Relaxed structures from a DFT study of C on O's site in HfZrO4 (P21)

They can include metastable forms and reference structures, such as a clean host or a free molecule. Learned potentials proposed many of the starting structures, and made any amorphous part.

A periodic cell (CHf16O63Zr16, charge +1, atomic moments summing to 0.7 μB), relaxed in r2SCAN:
96
Lattice="-0.0046 0 10.5321 10.0993 0 5.2652 -0.0023 10.1551 5.266" pbc="T T T"
O 2.096 0.661 1.944
Zr 1.098 2.449 2.501
Zr 3.822 0.008 2.827
O 2.836 3.226 3.355
O 5.191 1.262 3.882
O 0.181 6.358 3.867
O 0.212 3.845 4.098
O 2.746 0.781 4.542
O 7.847 0.775 4.51
O 2.85 5.821 4.571
Hf 3.834 2.556 5.107
Hf 6.178 0.037 5.428
Hf 1.188 5.107 5.457
O 2.187 3.297 5.999
O 7.25 3.302 5.99
O 2.251 8.354 5.967
O 9.899 1.213 6.351
O 4.8 1.287 6.49
O 4.861 6.373 6.465
O 4.858 3.833 6.682
O 2.164 0.687 7.214
O 7.153 0.785 7.17
O 2.168 5.784 7.205
O 7.203 5.8 7.196
Zr 6.243 7.613 7.745
Zr 1.19 2.547 7.771
Zr 6.234 2.603 7.757
Zr 1.212 7.607 7.751
Zr 3.898 0.019 8.076
Zr 3.867 5.087 8.081
Zr 8.909 5.084 8.069
O 2.897 3.235 8.646
O 2.926 8.303 8.608
O 7.928 8.34 8.62
O 7.894 3.319 8.697
O 0.184 1.263 9.115
O 0.191 6.343 9.149
O 5.229 6.354 9.133
C 9.734 1.152 9.158
O 5.346 1.26 9.208
O 0.22 8.869 9.293
O 5.244 8.888 9.344
O 0.182 3.806 9.358
O 5.215 3.82 9.355
O 8.459 0.772 9.657
O 2.901 0.744 9.842
O 7.888 5.843 9.846
O 2.842 5.801 9.854
Hf 8.943 7.608 10.339
Hf 3.861 2.557 10.401
Hf 3.872 7.604 10.371
Hf 8.976 2.728 10.499
Hf 1.167 5.056 10.729
Hf 6.215 5.077 10.702
Hf 1.155 10.133 10.762
O 2.192 8.349 11.227
O 2.164 3.239 11.279
O 7.193 3.295 11.263
O 7.359 8.501 11.309
O 4.851 6.344 11.728
O 9.899 6.343 11.744
O 4.796 1.263 11.791
O 9.917 1.318 11.78
O 10.009 8.805 11.832
O 4.877 8.89 11.924
O 4.845 3.804 11.954
O 9.933 3.857 11.99
O 7.243 0.761 12.329
O 7.202 5.802 12.443
O 2.15 5.787 12.463
Zr 6.212 2.553 13.024
Zr 1.182 7.62 13
Zr 6.194 7.589 12.998
Zr 8.79 9.938 13.004
Zr 8.911 0.026 13.329
Zr 3.828 5.048 13.334
Zr 8.899 5.123 13.368
O 7.919 3.27 13.88
O 7.918 8.232 13.885
O 2.893 8.334 13.863
O 5.219 6.322 14.381
O 5.214 3.798 14.618
O 0.196 8.892 14.559
O 5.248 8.87 14.593
O 7.894 5.818 15.124
Hf 8.909 2.546 15.626
Hf 3.869 7.595 15.609
Hf 8.946 7.627 15.63
Hf 1.206 10.139 15.916
Hf 6.209 5.082 15.97
Hf 6.11 10.112 16.05
O 7.264 8.408 16.498
O 9.897 6.339 17.002
O 9.888 3.77 17.237
O 4.883 8.921 17.195
O 9.901 8.891 17.194

A periodic cell (CHf16O63Zr16, charge +1, atomic moments summing to 0.7 μB), relaxed in r2SCAN:
96
Lattice="-0.0046 0 10.5321 10.0993 0 5.2652 -0.0023 10.1551 5.266" pbc="T T T"
O 2.21 0.755 1.869
Zr 1.168 2.585 2.391
Zr 3.89 0.05 2.775
O 2.871 3.236 3.339
O 5.293 1.28 3.832
O 0.159 6.363 3.877
C 0.25 1.235 4.012
O 0.179 3.85 4.011
O 3.007 0.746 4.574
O 7.875 0.691 4.571
O 2.812 5.845 4.558
Hf 3.888 2.562 5.074
O 0.194 1.345 5.398
Hf 1.173 5.052 5.417
O 7.231 3.261 5.917
O 2.249 3.338 5.97
O 2.213 8.369 6.03
O 9.941 1.254 6.389
O 4.839 1.284 6.461
O 4.842 6.348 6.454
O 4.876 3.814 6.653
O 2.122 0.67 7.109
O 7.201 5.823 7.137
O 7.192 0.729 7.157
O 2.151 5.808 7.183
Zr 1.258 2.517 7.695
Zr 6.204 2.541 7.701
Zr 6.189 7.606 7.7
Zr 1.151 7.593 7.755
Zr 8.877 -0.001 8.045
Zr 3.85 5.07 8.036
Zr 8.915 5.141 8.019
Zr 3.835 0.018 8.053
O 7.867 3.358 8.546
O 2.882 3.249 8.586
O 7.917 8.231 8.642
O 2.718 8.513 8.775
O 0.027 1.269 8.854
O 5.183 1.279 9.109
O 0.15 6.304 9.123
O 5.21 6.344 9.106
O 0.203 3.78 9.309
O 5.204 3.819 9.325
O 0.105 8.792 9.337
O 5.237 8.876 9.29
O 2.757 0.801 9.764
O 7.83 0.833 9.771
O 2.83 5.831 9.792
O 7.89 5.777 9.834
Hf 8.778 2.679 10.231
Hf 3.923 7.574 10.342
Hf 3.864 2.554 10.36
Hf 8.897 7.571 10.417
Hf 1.45 9.856 10.533
Hf 6.218 0.027 10.668
Hf 1.143 5.099 10.68
Hf 6.19 5.091 10.694
Hf 6.187 10.153 10.7
O 2.185 3.316 11.197
O 7.168 3.332 11.224
O 7.218 8.352 11.239
O 2.25 8.149 11.31
O 4.876 1.277 11.703
O 4.823 6.342 11.731
O 9.891 6.282 11.735
O 9.876 3.673 11.917
O 4.812 3.814 11.924
O 4.832 8.888 11.921
O 9.9 8.84 11.969
O 7.304 0.809 12.376
O 7.198 5.805 12.443
O 2.079 5.726 12.484
Zr 6.207 2.581 12.983
Zr 6.199 7.62 13.002
Zr 1.149 7.634 13.051
Zr 8.907 5.037 13.307
Zr 3.811 5.079 13.318
O 7.892 3.281 13.875
O 2.838 8.369 13.924
O 7.85 8.375 13.908
O 5.188 6.358 14.387
O 5.218 3.83 14.572
O 5.21 8.905 14.599
O 0.144 8.872 14.662
O 7.866 5.841 15.064
Hf 8.903 2.513 15.561
Hf 3.864 7.619 15.623
Hf 8.862 7.601 15.617
Hf 6.215 5.065 15.941
Hf 1.196 10.102 15.981
O 7.279 8.447 16.557
O 9.875 6.412 17.002
O 9.861 3.831 17.147
O 4.842 8.882 17.193
O 9.997 9.02 17.218
Zr 8.786 10.01 18.632

A periodic cell (CHf16O63Zr16, charge +3, atomic moments summing to 0.7 μB), relaxed in r2SCAN:
96
Lattice="-0.0046 0 10.5321 10.0993 0 5.2652 -0.0023 10.1551 5.266" pbc="T T T"
O 1.867 0.476 2.283
Zr 1.12 2.651 2.405
C 0.878 0.48 3.279
O 2.861 3.187 3.334
O 5.274 1.277 3.881
O 0.175 6.266 3.871
O 0.171 3.633 4.06
O 7.889 0.756 4.519
O 2.842 5.806 4.574
O 2.985 0.639 4.656
Hf 3.863 2.537 5.107
Hf 6.2 0.06 5.43
Hf 1.161 5.018 5.415
O 2.237 8.384 5.943
O 2.18 3.233 5.963
O 7.22 3.295 5.967
O 9.913 1.294 6.357
O 4.822 1.303 6.511
O 4.844 6.367 6.489
O 4.836 3.841 6.657
O 7.137 0.805 7.149
O 7.233 5.85 7.142
O 2.126 5.731 7.176
O 2.201 0.71 7.315
Zr 1.271 7.59 7.637
Zr 1.166 2.592 7.737
Zr 6.183 2.604 7.731
Zr 6.217 7.622 7.739
Zr 3.855 5.093 8.085
Zr 8.862 5.067 8.071
Zr 3.959 10.116 8.117
O 2.882 3.244 8.632
O 7.899 3.271 8.631
O 2.981 8.242 8.579
O 7.935 8.339 8.617
O 0.149 1.27 9.042
O 0.539 9.379 9.022
O 5.262 1.286 9.191
O 5.24 6.357 9.152
O 0.18 6.55 9.168
O 5.222 3.835 9.324
O 0.189 3.881 9.307
O 5.276 8.904 9.324
O 8.04 0.72 9.716
O 2.856 5.807 9.849
O 7.866 5.843 9.828
O 2.852 0.728 9.965
Hf 8.918 7.599 10.35
Hf 8.8 2.537 10.414
Hf 3.87 2.554 10.379
Hf 3.898 7.606 10.364
Hf 6.244 0.042 10.703
Hf 1.166 5.107 10.692
Hf 6.189 5.099 10.7
Hf 1.354 10.121 10.926
O 2.16 3.248 11.245
O 7.189 3.3 11.228
O 2.213 8.288 11.262
O 7.365 8.512 11.352
O 9.996 1.28 11.598
O 9.922 6.339 11.714
O 4.804 1.272 11.799
O 4.859 6.371 11.761
O 4.838 3.825 11.93
O 9.87 3.819 11.93
O 9.953 8.85 11.85
O 4.895 8.904 11.931
O 7.268 0.812 12.357
O 7.22 5.824 12.436
O 2.134 5.723 12.471
Zr 6.206 2.588 13.022
Zr 1.193 7.559 13.027
Zr 6.226 7.607 13.005
Zr 8.715 10.019 13.093
Zr 3.85 5.071 13.347
Zr 8.936 5.15 13.31
Zr 3.932 10.154 13.384
O 7.921 3.304 13.848
O 2.918 8.314 13.87
O 8.037 8.258 13.923
O 5.238 6.344 14.41
O 0.197 8.855 14.548
O 5.207 3.811 14.595
O 5.3 8.891 14.591
O 7.891 5.78 15.115
Hf 8.879 2.573 15.576
Hf 3.897 7.616 15.62
Hf 8.802 7.486 15.735
Hf 1.103 10.123 15.865
Hf 6.17 5.068 15.967
O 7.244 8.424 16.528
O 9.905 6.327 17.034
O 9.946 8.863 17.141
O 9.86 3.835 17.168
O 4.901 8.917 17.186
Zr 8.888 10.146 18.544

A periodic cell (CHf16O63Zr16, charge +6), relaxed in r2SCAN:
96
Lattice="-0.0046 0 10.5321 10.0993 0 5.2652 -0.0023 10.1551 5.266" pbc="T T T"
O 2.209 0.741 1.809
Zr 1.178 2.475 2.046
O 2.671 3.21 3.538
O 4.999 1.264 3.826
O 0.131 6.07 3.922
O 0.493 2.942 4.15
O 2.124 1.318 4.519
C 1.791 2.651 4.522
O 2.778 5.853 4.548
Hf 4.148 2.572 5.202
Hf 1.125 5.202 5.568
O 2.164 3.23 5.744
O 7.271 3.367 6.023
O 2.331 8.399 6.137
O 4.903 1.237 6.442
O 9.923 1.212 6.367
O 4.848 6.345 6.492
O 4.885 3.803 6.673
O 2.263 0.699 7.122
O 7.243 0.867 7.053
O 2.162 5.835 7.17
O 7.189 5.846 7.167
Zr 1.145 2.443 7.779
Zr 6.328 2.579 7.778
Zr 6.232 7.621 7.776
Zr 1.207 7.678 7.833
Zr 3.887 10.096 7.89
Zr 8.795 5.065 7.99
Zr 3.868 5.088 8.088
O 2.875 3.246 8.499
O 8.053 3.283 8.746
O 7.869 8.412 8.716
O 2.692 8.707 8.918
O 0.129 1.171 9.055
O 5.276 1.263 9.086
O 0.168 6.406 9.161
O 5.181 6.369 9.158
O 0.168 3.783 9.319
O 5.239 3.822 9.33
O 5.223 8.888 9.293
O 0.059 9.062 9.337
O 7.977 0.715 9.627
O 2.833 0.771 9.774
O 2.78 5.922 9.756
O 7.783 5.913 9.78
Hf 3.922 2.502 10.295
Hf 3.885 7.61 10.371
Hf 8.877 7.563 10.386
Hf 8.689 2.358 10.586
Hf 1.12 5.126 10.652
Hf 6.175 5.11 10.714
Hf 6.224 10.136 10.662
Hf 1.239 9.867 10.844
O 2.232 3.32 11.141
O 7.169 3.394 11.287
O 2.232 8.205 11.406
O 7.449 8.605 11.443
O 10.023 1.179 11.624
O 4.942 1.244 11.663
O 4.786 6.33 11.773
O 9.872 6.378 11.799
O 9.95 3.791 11.902
O 10.029 8.839 11.944
O 4.893 8.86 11.899
O 4.768 3.766 11.984
O 7.449 0.997 12.173
O 7.202 5.863 12.41
O 2.114 5.664 12.458
Zr 6.197 2.56 12.988
Zr 6.145 7.565 13.026
Zr 1.198 7.465 13.122
Zr 8.65 9.838 13.089
Zr 3.837 5.112 13.327
Zr 8.886 5.109 13.343
Zr 3.884 10.129 13.349
O 7.88 3.33 13.876
O 7.832 8.228 13.967
O 2.853 8.351 13.965
O 5.192 6.327 14.411
O 5.233 3.813 14.59
O 0.188 8.717 14.644
O 5.249 8.868 14.605
O 7.735 0.854 14.912
O 7.893 5.841 15.112
Hf 8.835 2.539 15.568
Hf 3.878 7.594 15.646
Hf 8.91 7.622 15.681
Hf 1.204 10.038 15.895
Hf 6.28 10.139 15.892
Hf 6.226 5.12 15.956
O 7.34 8.486 16.62
O 9.875 6.33 17.028
O 9.875 3.799 17.158
O 4.93 8.886 17.191
O 9.981 8.806 17.283
Zr 8.867 10.104 18.537

A periodic cell (CHf16O63Zr16, charge +6), relaxed in HSE06:
96
Lattice="-0.0046 0 10.5321 10.0993 0 5.2652 -0.0023 10.1551 5.266" pbc="T T T"
O 2.377 0.86 1.692
Zr 1.413 2.551 2.211
O 2.901 3.398 3.34
O 4.893 1.242 3.673
O 0.107 5.975 3.838
O 0.436 3.049 4.232
O 1.986 1.351 4.344
C 1.217 2.238 5.05
Hf 4.008 2.59 4.975
Hf 1.148 5.093 5.451
O 0.341 1.492 5.834
O 2.056 3.056 5.824
O 7.412 3.562 6.118
O 4.887 1.262 6.302
O 2.449 8.514 6.28
O 10.021 1.198 6.381
O 4.872 6.327 6.454
O 4.841 3.79 6.579
O 7.345 1.03 6.88
O 2.268 0.671 7.033
O 7.284 6.018 7.013
O 2.218 5.819 7.069
Zr 6.244 2.586 7.664
Zr 1.222 7.586 7.821
Zr 6.236 7.589 7.772
Zr 3.897 9.998 7.757
Zr 1.212 2.427 7.891
Zr 8.762 5.031 7.884
Zr 3.866 5.077 8.019
O 2.867 3.306 8.518
O 7.905 3.373 8.764
O 0.047 1.093 8.95
O 7.718 8.481 8.882
O 5.26 1.248 8.956
O 2.612 8.817 9.001
O 0.127 6.342 9.1
O 5.164 6.349 9.081
O 5.239 3.814 9.284
O 5.16 8.876 9.262
O 0.021 8.963 9.326
O 0.173 3.711 9.404
O 8.009 0.825 9.502
O 7.747 5.946 9.641
O 2.738 5.998 9.646
O 2.752 0.89 9.658
Hf 3.97 2.484 10.311
Hf 3.91 7.575 10.351
Hf 8.617 2.463 10.512
Hf 8.809 7.485 10.471
Hf 6.194 10.15 10.61
Hf 1.153 5.109 10.662
Hf 6.196 5.108 10.659
Hf 1.39 9.712 10.692
O 2.328 3.391 11.159
O 7.288 3.575 11.428
O 2.326 8.155 11.481
O 7.504 8.73 11.523
O 5.144 1.191 11.559
O 4.874 6.325 11.706
O 9.982 6.332 11.728
O 4.895 3.741 11.938
O 4.935 8.86 11.919
O 9.98 3.762 12.027
O 10.072 8.802 12.004
O -0.006 8.959 12.027
O 7.758 1.156 12.056
O 7.391 6.116 12.248
O 2.172 5.754 12.406
Zr 6.3 2.512 13.003
Zr 6.179 7.589 13.033
Zr 8.662 9.917 13.005
Zr 3.857 5.06 13.241
Zr 1.191 7.452 13.153
Zr 8.887 5.064 13.29
Zr 3.842 10.13 13.3
O 7.862 3.431 13.968
O 2.699 8.493 14.079
O 7.637 8.536 14.12
O 5.162 6.329 14.338
O 5.327 3.78 14.553
O 5.148 8.871 14.601
O 0.083 8.65 14.692
O 7.587 0.979 14.758
O 2.731 5.923 15.007
O 7.798 6.008 14.95
Hf 8.842 2.489 15.627
Hf 3.846 7.577 15.626
Hf 8.881 7.625 15.654
Hf 6.393 10.07 15.746
Hf 6.231 5.13 15.893
Hf 1.22 10.028 15.874
O 7.523 8.678 16.812
O 9.903 6.385 16.982
O 5.037 8.827 17.144
O 10.02 3.797 17.289
Zr 8.757 9.949 18.558

A periodic cell (CHf16O63Zr16, charge +5, net moment 1 μB), relaxed in HSE06:
96
Lattice="-0.0046 0 10.5321 10.0993 0 5.2652 -0.0023 10.1551 5.266" pbc="T T T"
O 2.114 0.655 2.178
Zr 1.167 2.768 2.298
O 2.847 3.269 3.344
C 1.581 0.697 3.421
O 5.128 1.242 3.865
O 0.151 6.219 3.873
O 0.144 3.598 4.009
O 2.533 0.746 4.4
O 7.852 0.796 4.547
O 2.836 5.827 4.53
Hf 3.861 2.592 5.097
Hf 6.176 0.044 5.442
Hf 1.174 4.973 5.383
O 2.164 3.218 5.972
O 7.217 3.308 5.999
O 2.291 8.409 6.004
O 4.75 1.251 6.441
O 9.944 1.279 6.539
O 4.892 6.318 6.5
O 4.829 3.802 6.634
O 7.125 0.814 7.15
O 2.177 5.734 7.122
O 2.202 0.707 7.261
Zr 1.317 7.489 7.641
Zr 1.152 2.565 7.75
Zr 6.188 2.574 7.725
Zr 6.268 7.593 7.755
Zr 4.071 10.022 7.989
Zr 8.867 5.046 8.071
Zr 3.872 5.052 8.068
O 2.866 3.244 8.601
O 7.83 3.344 8.65
O 2.861 8.384 8.647
O 7.876 8.391 8.723
O 0.537 10.079 9.023
O 0.143 1.255 9.121
O 5.237 1.27 9.126
O 5.224 6.34 9.116
O 0.128 6.583 9.172
O 5.206 3.818 9.298
O 0.187 3.883 9.263
O 5.25 8.876 9.325
O 8.032 0.764 9.683
O 7.821 5.885 9.739
O 2.83 5.865 9.755
O 2.84 0.713 9.921
Hf 3.881 2.521 10.341
Hf 8.791 2.545 10.428
Hf 3.881 7.585 10.357
Hf 8.909 7.57 10.407
Hf 1.166 5.144 10.628
Hf 6.304 0.032 10.66
Hf 6.185 5.083 10.684
Hf 1.164 9.979 11.11
O 2.173 3.293 11.18
O 7.193 3.313 11.256
O 2.196 8.248 11.315
O 7.445 8.603 11.48
O 4.852 1.228 11.74
O 9.909 1.253 11.704
O 9.951 6.289 11.709
O 4.866 6.351 11.751
O 4.848 3.793 11.928
O 9.884 3.788 11.912
O 4.91 8.87 11.941
O 10.017 8.806 11.989
O 7.248 0.8 12.395
O 2.158 5.686 12.447
O 7.27 5.888 12.362
Zr 6.206 2.546 13.011
Zr 6.228 7.587 13.017
Zr 1.218 7.472 13.106
Zr 8.651 9.934 13.083
Zr 3.869 5.06 13.316
Zr 8.931 5.105 13.268
Zr 3.914 10.119 13.389
O 7.915 3.265 13.843
O 2.9 8.319 13.892
O 8.001 8.276 14.039
O 5.245 6.325 14.387
O 5.212 3.788 14.57
O 0.177 8.814 14.646
O 5.286 8.876 14.594
O 7.852 5.672 15.002
Hf 8.885 2.574 15.592
Hf 3.901 7.581 15.615
Hf 6.154 5.024 15.94
Hf 8.656 7.281 15.855
Hf 1.113 10.099 15.925
O 7.274 8.489 16.599
O 9.839 3.864 17.116
O 9.98 6.314 17.057
O 4.948 8.844 17.195
O 9.918 8.806 17.309
O 7.417 6.023 17.481
Zr 8.832 10.147 18.639

A periodic cell (CHf16O63Zr16, charge +4), relaxed in HSE06:
96
Lattice="-0.0046 0 10.5321 10.0993 0 5.2652 -0.0023 10.1551 5.266" pbc="T T T"
O 2.098 0.606 2.124
Zr 1.16 2.737 2.358
C 1.446 0.792 3.388
O 2.855 3.282 3.351
O 5.121 1.248 3.867
O 0.156 6.26 3.885
O 0.129 3.662 4.032
O 2.528 0.731 4.364
O 7.848 0.791 4.539
O 2.844 5.824 4.559
Hf 3.835 2.58 5.091
Hf 6.177 0.045 5.444
Hf 1.166 5.009 5.411
O 2.156 3.243 5.976
O 7.202 3.3 5.997
O 2.252 8.383 5.982
O 4.756 1.258 6.445
O 9.906 1.268 6.513
O 4.881 6.333 6.51
O 4.819 3.811 6.647
O 2.207 0.711 7.232
O 7.125 0.807 7.163
O 2.15 5.757 7.167
Zr 1.152 2.562 7.742
Zr 6.181 2.577 7.729
Zr 1.281 7.553 7.664
Zr 6.238 7.618 7.753
Zr 4.007 10.053 8.008
Zr 3.853 5.067 8.077
Zr 8.877 5.058 8.081
O 2.862 3.243 8.597
O 7.83 3.342 8.644
O 2.919 8.299 8.615
O 7.878 8.389 8.704
O 0.573 9.883 8.981
O 0.14 1.266 9.109
O 5.236 1.274 9.129
O 5.235 6.342 9.123
O 0.131 6.579 9.194
O 5.199 3.82 9.309
O 0.183 3.882 9.275
O 5.249 8.887 9.33
O 8.038 0.768 9.692
O 2.855 5.822 9.806
O 7.836 5.873 9.764
O 2.843 0.711 9.9
Hf 3.865 2.531 10.353
Hf 8.801 2.559 10.422
Hf 3.889 7.58 10.361
Hf 8.915 7.59 10.394
Hf 6.286 0.045 10.667
Hf 1.171 5.117 10.659
Hf 6.189 5.081 10.692
Hf 1.174 9.981 11.044
O 2.166 3.273 11.185
O 7.191 3.301 11.254
O 2.194 8.25 11.298
O 7.417 8.579 11.463
O 4.843 1.242 11.746
O 9.921 1.256 11.68
O 9.93 6.307 11.73
O 4.873 6.356 11.761
O 4.851 3.803 11.942
O 9.879 3.796 11.928
O 9.98 8.812 11.94
O 4.899 8.874 11.942
O 7.246 0.799 12.397
O 7.255 5.869 12.391
O 2.156 5.701 12.471
Zr 6.204 2.549 13.021
Zr 6.226 7.592 13.018
Zr 1.209 7.5 13.095
Zr 8.67 9.942 13.105
Zr 3.866 5.066 13.331
Zr 8.933 5.115 13.287
Zr 3.907 10.129 13.382
O 7.91 3.268 13.848
O 2.904 8.315 13.882
O 8.01 8.266 14.032
O 5.244 6.331 14.401
O 5.206 3.789 14.585
O 0.178 8.843 14.619
O 5.286 8.883 14.59
O 7.853 5.67 15.025
Hf 8.885 2.575 15.605
Hf 3.892 7.596 15.624
Hf 8.657 7.29 15.868
Hf 1.114 10.127 15.936
Hf 6.143 5.029 15.954
O 7.248 8.488 16.588
O 9.821 3.852 17.133
O 9.973 6.308 17.074
O 4.917 8.871 17.192
O 9.908 8.81 17.271
O 7.403 6.03 17.5
Zr 8.844 10.15 18.626

A periodic cell (CHf16O63Zr16, charge +3, net moment 1 μB), relaxed in HSE06:
96
Lattice="-0.0046 0 10.5321 10.0993 0 5.2652 -0.0023 10.1551 5.266" pbc="T T T"
O 2.125 0.686 2.273
Zr 1.189 2.796 2.362
O 2.891 3.297 3.362
C 1.632 0.924 3.546
O 5.185 1.264 3.875
O 0.146 6.282 3.871
O 0.166 3.699 4.044
O 2.691 0.803 4.449
O 2.819 5.856 4.541
O 7.898 0.731 4.578
Hf 3.905 2.628 5.126
Hf 1.169 5.057 5.442
Hf 6.207 0.014 5.46
O 2.202 3.297 5.99
O 7.217 3.257 5.973
O 2.255 8.455 6.043
O 4.805 1.28 6.462
O 4.867 6.35 6.472
O 9.959 1.3 6.573
O 4.858 3.829 6.655
O 2.185 0.691 7.207
O 7.169 0.72 7.204
O 2.177 5.831 7.163
O 7.225 5.801 7.163
Zr 1.184 2.528 7.723
Zr 6.213 2.568 7.724
Zr 1.211 7.612 7.741
Zr 6.277 7.57 7.733
Zr 4.072 10.051 8.016
Zr 3.855 5.083 8.055
Zr 8.871 5.072 8.066
O 2.881 3.242 8.598
O 7.9 3.264 8.63
O 7.924 8.334 8.632
O 2.877 8.39 8.653
O 0.152 1.247 9.11
O 5.251 1.273 9.138
O 0.173 6.363 9.108
O 5.215 6.357 9.121
O 0.184 3.804 9.296
O 5.232 3.822 9.303
O 5.257 8.889 9.315
O 0.098 8.916 9.366
O 8.081 0.761 9.764
O 2.84 5.833 9.799
O 7.865 5.815 9.813
O 2.833 0.738 9.925
Hf 3.89 2.542 10.347
Hf 8.831 2.602 10.438
Hf 3.87 7.596 10.355
Hf 8.888 7.576 10.391
Hf 1.135 5.122 10.639
Hf 6.292 0.006 10.67
Hf 6.18 5.094 10.701
Hf 1.128 9.978 10.865
O 2.182 3.283 11.201
O 7.199 3.302 11.262
O 2.181 8.263 11.29
O 7.253 8.4 11.28
O 9.947 1.269 11.642
O 4.859 1.239 11.746
O 4.823 6.347 11.749
O 9.913 6.339 11.745
O 4.846 3.8 11.936
O 9.898 3.802 11.938
O 4.839 8.896 11.94
O 9.943 8.865 11.961
O 7.245 0.764 12.42
O 7.204 5.816 12.437
O 2.109 5.693 12.47
Zr 6.202 2.557 13.019
Zr 6.173 7.603 12.993
Zr 1.185 7.532 13.072
Zr 8.788 10.016 13.249
Zr 3.853 5.086 13.331
Zr 8.897 5.085 13.319
Zr 3.867 10.151 13.372
O 7.905 3.26 13.879
O 2.862 8.341 13.899
O 7.869 8.319 13.876
O 5.211 6.349 14.39
O 5.24 3.823 14.579
O 5.233 8.893 14.603
O 0.175 8.849 14.652
O 7.905 5.813 15.078
Hf 8.905 2.544 15.618
Hf 3.864 7.611 15.633
Hf 8.906 7.582 15.645
Hf 6.223 5.084 15.948
Hf 1.11 10.124 15.944
O 7.288 8.399 16.518
O 9.905 6.368 17.008
O 9.837 3.876 17.138
O 4.963 8.869 17.196
O 9.934 8.859 17.313
Zr 8.871 10.139 18.624

A periodic cell (CHf16O63Zr16, charge +2), relaxed in HSE06:
96
Lattice="-0.0046 0 10.5321 10.0993 0 5.2652 -0.0023 10.1551 5.266" pbc="T T T"
O 1.828 0.486 2.39
Zr 1.108 2.594 2.448
O 2.848 3.189 3.343
C 0.78 0.496 3.434
O 0.166 6.276 3.847
O 5.296 1.286 3.867
O 0.164 3.639 4.061
O 7.908 0.74 4.516
O 2.844 5.808 4.561
O 3.09 0.611 4.698
Hf 3.874 2.534 5.117
Hf 6.207 0.047 5.433
Hf 1.158 5.029 5.417
Hf 1.347 0.007 5.575
O 2.179 3.246 5.974
O 7.219 3.3 5.97
O 2.224 8.401 5.959
O 9.929 1.298 6.346
O 4.856 1.312 6.533
O 4.853 6.372 6.483
O 4.847 3.843 6.674
O 7.179 0.806 7.144
O 2.148 5.773 7.17
O 7.213 5.82 7.178
O 2.217 0.748 7.294
Zr 1.25 7.612 7.639
Zr 1.168 2.584 7.732
Zr 6.196 2.588 7.728
Zr 6.217 7.621 7.732
Zr 3.911 0.007 8.106
Zr 3.851 5.091 8.081
Zr 8.863 5.064 8.058
Zr 3.928 10.121 8.138
O 2.858 3.269 8.637
O 7.902 3.264 8.625
O 2.94 8.259 8.587
O 7.925 8.343 8.589
O 0.146 1.276 9.032
O 5.227 6.362 9.134
O 0.182 6.527 9.136
O 0.406 9.298 9.085
O 5.246 1.288 9.18
O 5.217 3.833 9.318
O 0.172 3.876 9.311
O 5.259 8.9 9.308
O 8.019 0.722 9.745
O 2.865 5.791 9.847
O 7.88 5.821 9.82
O 2.852 0.736 9.961
Hf 8.898 7.596 10.337
Hf 8.802 2.53 10.421
Hf 3.859 2.562 10.383
Hf 3.882 7.611 10.367
Hf 6.233 0.038 10.706
Hf 1.167 5.094 10.705
Hf 6.191 5.101 10.7
O 7.184 3.295 11.234
O 2.147 3.229 11.283
O 2.187 8.284 11.253
O 7.291 8.44 11.289
O 9.983 1.288 11.638
O 9.923 6.346 11.72
O 4.794 1.274 11.813
O 4.858 6.371 11.762
O 9.927 8.857 11.843
O 4.84 3.828 11.944
O 4.881 8.913 11.949
O 9.881 3.829 11.952
O 7.269 0.812 12.371
O 7.224 5.826 12.444
O 2.143 5.75 12.473
Zr 6.203 2.584 13.019
Zr 1.182 7.576 13.004
Zr 6.232 7.618 13
Zr 8.812 10.088 13.127
Zr 3.842 5.071 13.349
Zr 8.925 5.15 13.32
O 7.897 3.323 13.855
O 2.882 8.342 13.871
O 7.999 8.287 13.883
O 5.223 6.353 14.387
O 0.185 8.864 14.534
O 5.2 3.819 14.588
O 5.273 8.896 14.586
O 7.908 5.827 15.115
Hf 8.877 2.568 15.578
Hf 3.884 7.621 15.616
Hf 8.856 7.581 15.681
Hf 1.1 10.127 15.87
Hf 6.195 5.083 15.962
O 7.232 8.396 16.515
O 9.895 6.341 17.016
O 9.934 8.88 17.15
O 9.872 3.827 17.199
O 4.893 8.917 17.203
Zr 8.892 10.151 18.542
